Relaxed crystal structures

Re2Al (I4/mmm), relaxed in r2SCAN:
{"group": "I4/mmm", "cell": {"a": 2.984, "c": 9.564}, "sites": [["Al", "2a", 0, 0, 0], ["Re", "4e", 0, 0, 0.3307]]}

ReOsAl (I4mm), relaxed in r2SCAN:
{"group": "I4mm", "cell": {"a": 2.878, "c": 10.126}, "sites": [["Al", "2a", 0, 0, 0], ["Re", "2a", 0, 0, 0.3283], ["Os", "2a", 0, 0, 0.6627]]}

WOsAl (I4mm), relaxed in r2SCAN:
{"group": "I4mm", "cell": {"a": 2.964, "c": 9.842}, "sites": [["Al", "2a", 0, 0, 0], ["W", "2a", 0, 0, 0.3222], ["Os", "2a", 0, 0, 0.6569]]}

Re2IrAl2 (I4/mmm), relaxed in r2SCAN:
{"group": "I4/mmm", "cell": {"a": 2.977, "c": 15.629}, "sites": [["Ir", "2a", 0, 0, 0], ["Al", "4e", 0, 0, 0.4036], ["Re", "4e", 0, 0, 0.1998]]}

Re2IrAl2 (I4/mmm), relaxed in PBEsol:
{"group": "I4/mmm", "cell": {"a": 2.967, "c": 15.641}, "sites": [["Ir", "2a", 0, 0, 0], ["Al", "4e", 0, 0, 0.4036], ["Re", "4e", 0, 0, 0.1996]]}

W2IrAl2 (I4/mmm), relaxed in r2SCAN:
{"group": "I4/mmm", "cell": {"a": 3.146, "c": 14.975}, "sites": [["Ir", "2a", 0, 0, 0], ["Al", "4e", 0, 0, 0.4036], ["W", "4e", 0, 0, 0.2049]]}

Re2OsAl2 (I4/mmm), relaxed in r2SCAN:
{"group": "I4/mmm", "cell": {"a": 3.019, "c": 15.357}, "sites": [["Os", "2a", 0, 0, 0], ["Al", "4e", 0, 0, 0.4071], ["Re", "4e", 0, 0, 0.2023]]}

TaIrAl (Cmcm), relaxed in r2SCAN:
{"group": "Cmcm", "cell": {"a": 5.278, "b": 8.594, "c": 8.079}, "sites": [["Ta", "8f", 0, 0.3357, 0.0579], ["Al", "4a", 0, 0, 0], ["Al", "4c", 0, 0.8284, 0.25], ["Ir", "8g", 0.253, 0.0858, 0.25]]}

Ta2IrAl3 (P63/mmc), relaxed in PBEsol:
{"group": "P6_3/mmc", "cell": {"a": 5.115, "c": 8.007}, "sites": [["Ta", "4f", "1/3", "2/3", 0.0717], ["Ir", "2a", 0, 0, 0], ["Al", "6h", 0.8302, 0.6604, 0.25]]}

Ta2IrAl3 (P63/mmc), relaxed in r2SCAN:
{"group": "P6_3/mmc", "cell": {"a": 5.129, "c": 8.034}, "sites": [["Ta", "4f", "1/3", "2/3", 0.0712], ["Ir", "2a", 0, 0, 0], ["Al", "6h", 0.8304, 0.6608, 0.25]]}

Ta2OsAl3 (P63/mmc), relaxed in PBEsol:
{"group": "P6_3/mmc", "cell": {"a": 5.079, "c": 8.152}, "sites": [["Ta", "4f", "1/3", "2/3", 0.0707], ["Os", "2a", 0, 0, 0], ["Al", "6h", 0.8313, 0.6626, 0.25]]}

Hf2IrAl3 (P63/mmc), relaxed in PBEsol:
{"group": "P6_3/mmc", "cell": {"a": 5.213, "c": 8.357}, "sites": [["Hf", "4f", "1/3", "2/3", 0.0646], ["Ir", "2a", 0, 0, 0], ["Al", "6h", 0.8319, 0.6638, 0.25]]}

Nb2IrAl3 (P63/mmc), relaxed in PBEsol:
{"group": "P6_3/mmc", "cell": {"a": 5.162, "c": 7.935}, "sites": [["Nb", "4f", "1/3", "2/3", 0.073], ["Ir", "2a", 0, 0, 0], ["Al", "6h", 0.8304, 0.6608, 0.25]]}

WRe3Ir2Al4 (P4mm), relaxed in r2SCAN:
{"group": "P4mm", "cell": {"a": 3.016, "c": 15.488}, "sites": [["Ir", "1a", 0, 0, 0], ["W", "1a", 0, 0, 0.2059], ["Al", "1a", 0, 0, 0.4047], ["Al", "1a", 0, 0, 0.5973], ["Re", "1a", 0, 0, 0.7999], ["Al", "1b", 0.5, 0.5, 0.096], ["Re", "1b", 0.5, 0.5, 0.3018], ["Ir", "1b", 0.5, 0.5, 0.5009], ["Re", "1b", 0.5, 0.5, 0.7009], ["Al", "1b", 0.5, 0.5, 0.9038]]}

Hf2IrAl3 (P63/mmc), relaxed in r2SCAN:
{"group": "P6_3/mmc", "cell": {"a": 5.237, "c": 8.392}, "sites": [["Hf", "4f", "1/3", "2/3", 0.0622], ["Ir", "2a", 0, 0, 0], ["Al", "6h", 0.832, 0.664, 0.25]]}

Hf2IrAl3 (R-3m), relaxed in r2SCAN:
{"group": "R-3m", "cell": {"a": 5.224, "c": 12.642}, "sites": [["Hf", "6c", 0, 0, 0.3716], ["Ir", "3a", 0, 0, 0], ["Al", "9d", 0.5, 0, 0.5]]}

Hf2IrAl3 (P21/m), relaxed in r2SCAN:
{"group": "P2_1/m", "cell": {"a": 6.527, "b": 4.216, "c": 7.652, "beta": 90.55}, "sites": [["Hf", "2e", -0.001, 0.25, 0.6811], ["Hf", "2e", 0.5012, 0.25, 0.7981], ["Ir", "2e", 0.2582, 0.25, 0.4094], ["Al", "2e", 0.7778, 0.25, 0.1003], ["Al", "2e", 0.2076, 0.25, 0.0879], ["Al", "2e", 0.651, 0.25, 0.4315]]}

Hf2IrAl3 (Ama2), relaxed in r2SCAN:
{"group": "Ama2", "cell": {"a": 8.555, "b": 8.997, "c": 5.175}, "sites": [["Hf", "8c", 0.0652, 0.1663, 0], ["Ir", "4b", 0.25, 0.4216, 0.2564], ["Al", "4a", 0, 0, 0.5143], ["Al", "4b", 0.25, 0.1752, 0.4971], ["Al", "4b", 0.25, 0.4154, 0.7478]]}
